Relaxed crystal structures

NdMn2 (Ama2), relaxed in r2SCAN:
{"group": "Ama2", "cell": {"a": 9.222, "b": 9.956, "c": 5.586}, "sites": [["Nd", "8c", 0.0647, 0.1668, 0], ["Mn", "4a", 0, 0, 0.4928], ["Mn", "4b", 0.25, 0.1601, 0.5089], ["Mn", "4b", 0.25, 0.4143, 0.2689], ["Mn", "4b", 0.25, 0.4173, 0.7683]]}

NdMn6Ge6 (Amm2), relaxed in r2SCAN:
{"group": "Amm2", "cell": {"a": 8.188, "b": 5.466, "c": 9.404}, "sites": [["Nd", "2a", 0, 0, 0], ["Mn", "4c", 0.2597, 0, 0.4991], ["Mn", "8f", 0.2501, 0.2491, 0.2502], ["Ge", "2a", 0, 0, 0.3351], ["Ge", "2a", 0, 0, 0.6623], ["Ge", "2b", 0.5, 0, 0.3225], ["Ge", "2b", 0.5, 0, 0.6748], ["Ge", "4c", 0.3496, 0, 0.0068]]}

HfMn (Fd-3m), relaxed in r2SCAN:
{"group": "Fd-3m", "origin": 2, "cell": {"a": 11.895}, "sites": [["Hf", "48f", 0.4314, 0.125, 0.125], ["Mn", "16c", 0, 0, 0], ["Mn", "32e", 0.2067, 0.2067, 0.2067]]}
